Relaxed crystal structures

La4Ti2TcO12 (R-3), relaxed in r2SCAN+U:
{"group": "R-3", "cell": {"a": 5.604, "c": 26.201}, "sites": [["La", "6c", 0, 0, 0.1345], ["La", "6c", 0, 0, 0.2872], ["Tc", "3a", 0, 0, 0], ["Ti", "6c", 0, 0, 0.4247], ["O", "18f", 0.4316, 0.4267, 0.1224], ["O", "18f", 0.432, 0.4375, 0.2918]]}

La4Ti2ReO12 (R-3), relaxed in r2SCAN+U:
{"group": "R-3", "cell": {"a": 5.615, "c": 26.177}, "sites": [["La", "6c", 0, 0, 0.135], ["La", "6c", 0, 0, 0.2868], ["Re", "3a", 0, 0, 0], ["Ti", "6c", 0, 0, 0.4243], ["O", "18f", 0.4304, 0.4256, 0.1222], ["O", "18f", 0.431, 0.4382, 0.292]]}

La8Ti5Tc3O28 (R-3m), relaxed in r2SCAN+U:
{"group": "R-3m", "cell": {"a": 7.409, "c": 36.329}, "sites": [["La", "3a", 0, 0, 0], ["La", "3b", 0, 0, 0.5], ["La", "18h", 0.5008, 0.4992, 0.2491], ["Tc", "9e", 0.5, 0, 0], ["Ti", "9d", 0.5, 0, 0.5], ["Ti", "6c", 0, 0, 0.2496], ["O", "6c", 0, 0, 0.0627], ["O", "6c", 0, 0, 0.4377], ["O", "18h", 0.1317, 0.8683, 0.78], ["O", "18h", 0.1314, 0.8686, 0.2786], ["O", "18h", 0.8685, 0.1315, 0.8452], ["O", "18h", 0.8649, 0.1351, 0.3468]]}

LaTiRuO6 (P312), relaxed in r2SCAN+U:
{"group": "P312", "cell": {"a": 5.151, "c": 5.198}, "sites": [["La", "1a", 0, 0, 0], ["Ti", "1d", "1/3", "2/3", 0.5], ["Ru", "1f", "2/3", "1/3", 0.5], ["O", "6l", 0.3726, 0.0019, 0.2917]]}

La7Ti4OsO21 (P-3c1), relaxed in r2SCAN+U:
{"group": "P-3c1", "cell": {"a": 5.59, "c": 30.618}, "sites": [["La", "2a", 0, 0, 0.25], ["La", "4c", 0, 0, 0.1208], ["La", "4d", "2/3", "1/3", 0.042], ["La", "4d", "2/3", "1/3", 0.1775], ["Os", "2b", 0, 0, 0], ["Ti", "4d", "1/3", "2/3", 0.0798], ["Ti", "4d", "1/3", "2/3", 0.2095], ["O", "12g", 0.2284, 0.8943, 0.0345], ["O", "12g", 0.4345, 0.4305, 0.1045], ["O", "12g", 0.2347, 0.9063, 0.1812], ["O", "6f", 0.5614, 0, 0.25]]}

La4Ti2ReO12 (R-3), relaxed in HSE06:
{"group": "R-3", "cell": {"a": 5.594, "c": 26.141}, "sites": [["La", "6c", 0, 0, 0.1351], ["La", "6c", 0, 0, 0.287], ["Re", "3a", 0, 0, 0], ["Ti", "6c", 0, 0, 0.4244], ["O", "18f", 0.4288, 0.4254, 0.122], ["O", "18f", 0.4294, 0.4368, 0.292]]}

La5CuTi3O15 (P3c1), relaxed in r2SCAN+U:
{"group": "P3c1", "cell": {"a": 5.559, "c": 21.893}, "sites": [["La", "2b", "1/3", "2/3", 0.041], ["La", "2c", "2/3", "1/3", 0.1436], ["La", "2a", 0, 0, 0.2455], ["La", "2b", "1/3", "2/3", 0.3551], ["La", "2c", "2/3", "1/3", 0.4617], ["Ti", "2a", 0, 0, 0.0901], ["Cu", "2b", "1/3", "2/3", 0.198], ["Ti", "2c", "2/3", "1/3", 0.3], ["Ti", "2a", 0, 0, 0.4091], ["O", "6d", 0.8971, 0.2369, 0.052], ["O", "6d", 0.1023, 0.7749, 0.1498], ["O", "6d", 0.5621, 0.5582, 0.2494], ["O", "6d", 0.7753, 0.1086, 0.3483], ["O", "6d", 0.2366, 0.8969, 0.4458]]}

La8Ti5ReO24 (R-3), relaxed in r2SCAN+U:
{"group": "R-3", "cell": {"a": 5.591, "c": 52.421}, "sites": [["La", "6c", 0, 0, 0.0676], ["La", "6c", 0, 0, 0.567], ["La", "6c", 0, 0, 0.1438], ["La", "6c", 0, 0, 0.6432], ["Re", "3a", 0, 0, 0], ["Ti", "3b", 0, 0, 0.5], ["Ti", "6c", 0, 0, 0.212], ["Ti", "6c", 0, 0, 0.7123], ["O", "18f", 0.5679, 0.5734, 0.0613], ["O", "18f", 0.5661, 0.5715, 0.5609], ["O", "18f", 0.5598, 0.561, 0.1461], ["O", "18f", 0.5677, 0.5607, 0.6459]]}

La16Ti11ReO48 (R-3), relaxed in r2SCAN+U:
{"group": "R-3", "cell": {"a": 5.579, "c": 104.874}, "sites": [["La", "6c", 0, 0, 0.0339], ["La", "6c", 0, 0, 0.2834], ["La", "6c", 0, 0, 0.5335], ["La", "6c", 0, 0, 0.7836], ["La", "6c", 0, 0, 0.072], ["La", "6c", 0, 0, 0.3216], ["La", "6c", 0, 0, 0.5717], ["La", "6c", 0, 0, 0.8219], ["Re", "3a", 0, 0, 0], ["Ti", "3b", 0, 0, 0.5], ["Ti", "6c", 0, 0, 0.2499], ["Ti", "6c", 0, 0, 0.1062], ["Ti", "6c", 0, 0, 0.3562], ["Ti", "6c", 0, 0, 0.6059], ["Ti", "6c", 0, 0, 0.856], ["O", "18f", 0.4328, 0.4271, 0.0307], ["O", "18f", 0.4346, 0.4289, 0.2804], ["O", "18f", 0.4347, 0.429, 0.5305], ["O", "18f", 0.4347, 0.429, 0.7806], ["O", "18f", 0.4406, 0.4397, 0.0732], ["O", "18f", 0.4329, 0.4398, 0.3229], ["O", "18f", 0.4407, 0.4397, 0.5729], ["O", "18f", 0.4407, 0.4396, 0.823]]}

La5Ti4OsO18 (R3), relaxed in r2SCAN+U:
{"group": "R3", "cell": {"a": 5.541, "c": 39.664}, "sites": [["La", "3a", "2/3", "1/3", 0.0223], ["La", "3a", "1/3", "2/3", 0.0786], ["La", "3a", "2/3", "1/3", 0.1909], ["La", "3a", "1/3", "2/3", 0.2525], ["La", "3a", 0, 0, 0.3125], ["Ti", "3a", 0, 0, 0.0502], ["Ti", "3a", "2/3", "1/3", 0.1073], ["Os", "3a", "1/3", "2/3", 0.1633], ["Ti", "3a", 0, 0, 0.221], ["Ti", "3a", "2/3", "1/3", 0.2814], ["O", "9b", 0.1062, 0.7672, 0.0278], ["O", "9b", 0.8844, 0.2348, 0.0793], ["O", "9b", 0.4568, 0.4565, 0.1376], ["O", "9b", 0.2282, 0.8828, 0.1942], ["O", "9b", 0.7792, 0.1133, 0.2469], ["O", "9b", 0.5625, 0.568, 0.3016]]}

La5Ti4RuO18 (R3), relaxed in r2SCANh:
{"group": "R3", "cell": {"a": 5.523, "c": 39.351}, "sites": [["La", "3a", "2/3", "1/3", 0.0205], ["La", "3a", "1/3", "2/3", 0.0787], ["La", "3a", "2/3", "1/3", 0.1916], ["La", "3a", "1/3", "2/3", 0.2509], ["La", "3a", 0, 0, 0.3097], ["Ti", "3a", 0, 0, 0.0488], ["Ru", "3a", "2/3", "1/3", 0.1088], ["Ti", "3a", "1/3", "2/3", 0.1626], ["Ti", "3a", 0, 0, 0.2191], ["Ti", "3a", "2/3", "1/3", 0.2809], ["O", "9b", 0.1089, 0.7708, 0.0277], ["O", "9b", 0.8819, 0.2334, 0.0794], ["O", "9b", 0.4595, 0.4572, 0.1368], ["O", "9b", 0.2305, 0.8838, 0.1942], ["O", "9b", 0.7786, 0.1117, 0.2471], ["O", "9b", 0.5628, 0.5678, 0.3017]]}

La4Ti5TcO18 (P-3), relaxed in HSE06:
{"group": "P-3", "cell": {"a": 5.494, "c": 13.318}, "sites": [["La", "2d", "2/3", "1/3", 0.0864], ["La", "2d", "1/3", "2/3", 0.4147], ["Tc", "1a", 0, 0, 0], ["Ti", "1b", 0, 0, 0.5], ["Ti", "2d", "1/3", "2/3", 0.1728], ["Ti", "2d", "2/3", "1/3", 0.3282], ["O", "6g", 0.2329, 0.8807, 0.0766], ["O", "6g", 0.4669, 0.4668, 0.2505], ["O", "6g", 0.8809, 0.2274, 0.4241]]}

La13Ti10OsO42 (R3), relaxed in r2SCAN+U:
{"group": "R3", "cell": {"a": 5.555, "c": 91.998}, "sites": [["La", "3a", "1/3", "2/3", 0.0095], ["La", "3a", "2/3", "1/3", 0.0343], ["La", "3a", "1/3", "2/3", 0.0834], ["La", "3a", "2/3", "1/3", 0.1086], ["La", "3a", 0, 0, 0.1338], ["La", "3a", "2/3", "1/3", 0.1524], ["La", "3a", 0, 0, 0.1775], ["La", "3a", "1/3", "2/3", 0.2038], ["La", "3a", "2/3", "1/3", 0.229], ["La", "3a", "1/3", "2/3", 0.2475], ["La", "3a", "2/3", "1/3", 0.2727], ["La", "3a", 0, 0, 0.299], ["La", "3a", "1/3", "2/3", 0.3241], ["Os", "3a", "1/3", "2/3", 0.0477], ["Ti", "3a", 0, 0, 0.0219], ["Ti", "3a", "2/3", "1/3", 0.0707], ["Ti", "3a", 0, 0, 0.0949], ["Ti", "3a", "1/3", "2/3", 0.1214], ["Ti", "3a", "1/3", "2/3", 0.1647], ["Ti", "3a", "2/3", "1/3", 0.1906], ["Ti", "3a", 0, 0, 0.2166], ["Ti", "3a", 0, 0, 0.2599], ["Ti", "3a", "1/3", "2/3", 0.2858], ["Ti", "3a", "2/3", "1/3", 0.3118], ["O", "9b", 0.8924, 0.231, 0.0127], ["O", "9b", 0.1167, 0.7667, 0.035], ["O", "9b", 0.5416, 0.5438, 0.0597], ["O", "9b", 0.7691, 0.1154, 0.0843], ["O", "9b", 0.2226, 0.8886, 0.107], ["O", "9b", 0.4362, 0.4305, 0.1304], ["O", "9b", 0.2305, 0.9035, 0.1557], ["O", "9b", 0.4418, 0.441, 0.1788], ["O", "9b", 0.8916, 0.2255, 0.2024], ["O", "9b", 0.1028, 0.7632, 0.2255], ["O", "9b", 0.8973, 0.2369, 0.2509], ["O", "9b", 0.1084, 0.7743, 0.274], ["O", "9b", 0.5581, 0.5589, 0.2976], ["O", "9b", 0.7696, 0.0966, 0.3207]]}

La7Ti4OsO21 (P3c1), relaxed in r2SCAN+U:
{"group": "P3c1", "cell": {"a": 5.58, "c": 30.416}, "sites": [["La", "2c", "2/3", "1/3", 0.0394], ["La", "2a", 0, 0, 0.1142], ["La", "2c", "2/3", "1/3", 0.172], ["La", "2a", 0, 0, 0.2505], ["La", "2b", "1/3", "2/3", 0.3284], ["La", "2a", 0, 0, 0.3841], ["La", "2b", "1/3", "2/3", 0.4603], ["Ti", "2a", 0, 0, -0.0003], ["Ti", "2b", "1/3", "2/3", 0.0784], ["Os", "2b", "1/3", "2/3", 0.2111], ["Ti", "2c", "2/3", "1/3", 0.2918], ["Ti", "2c", "2/3", "1/3", 0.4215], ["O", "6d", 0.2256, 0.8939, 0.0354], ["O", "6d", 0.4348, 0.429, 0.105], ["O", "6d", 0.2283, 0.9027, 0.1805], ["O", "6d", 0.5621, 0.0007, 0.2485], ["O", "6d", 0.9037, 0.2326, 0.3182], ["O", "6d", 0.429, 0.4348, 0.3946], ["O", "6d", 0.8937, 0.226, 0.4643]]}
